Relaxed point defects in ScY12Mg45 (R-3m)

Each is one defect in a periodic cell, named by the atoms that it adds and removes. Nearby atoms may have rearranged, and its site needn't be the most stable one. Unless it was free, the lattice is the bulk crystal's, which may come from another functional.

One interstitial H atom (HMg45ScY12, net moment 1 μB), relaxed in r2SCAN with the lattice free:
59
Lattice="5.033 8.7175 0 5.033 -8.7175 0 0 23.2466 -16.4707" pbc="T T T"
Mg 5.031 20.339 -16.375
Mg 5.031 17.33 -15.473
Mg 2.426 21.843 -15.473
Mg 7.637 21.843 -15.473
Y 3.016 24.986 -14.05
Y 7.047 24.986 -14.05
Y 5.031 28.478 -14.05
Mg 3.413 19.404 -13.748
Mg 6.65 19.404 -13.748
Mg 5.031 22.208 -13.748
Mg 5.031 14.527 -13.492
Mg 5.031 17.435 -12.359
Mg 2.517 21.79 -12.359
Mg 7.546 21.79 -12.359
Mg 5.031 20.339 -11.185
Mg 5.031 12.642 -10.959
Mg 3.399 15.469 -10.959
Mg 6.664 15.469 -10.959
Y 5.031 6.534 -10.798
Y 3.143 9.806 -10.798
Y 6.92 9.806 -10.798
H 5.031 8.715 -10.363
Mg 2.409 13.013 -9.225
Mg 7.654 13.013 -9.225
Mg 5.031 17.555 -9.225
Mg 5.031 14.527 -8.28
Mg 5.031 2.904 -8.218
Mg 5.031 8.715 -8.19
Mg 5.031 11.633 -8.225
Mg 2.525 15.974 -8.225
Mg 7.537 15.974 -8.225
Mg 5.031 5.709 -7.282
Mg 2.428 10.218 -7.282
Mg 7.635 10.218 -7.282
Y 5.031 -0.65 -5.692
Y 1.954 4.68 -5.692
Y 8.109 4.68 -5.692
Mg 3.399 7.773 -5.513
Mg 6.664 7.773 -5.513
Mg 5.031 10.6 -5.513
Mg 5.031 2.904 -5.281
Mg 5.031 5.804 -4.138
Mg 2.51 10.171 -4.138
Mg 7.553 10.171 -4.138
Mg 5.031 8.715 -2.987
Mg 5.031 1.032 -2.738
Mg 3.41 3.839 -2.738
Mg 6.652 3.839 -2.738
Y 5.031 -5.216 -2.458
Y 3.032 -1.754 -2.458
Y 7.03 -1.754 -2.458
Mg 2.419 1.396 -1.018
Mg 7.643 1.396 -1.018
Mg 5.031 5.92 -1.018
Mg 5.031 2.904 -0.121
Mg 5.031 -0.003 -0.01
Mg 2.514 4.357 -0.01
Mg 7.549 4.357 -0.01
Sc 5.031 8.715 0
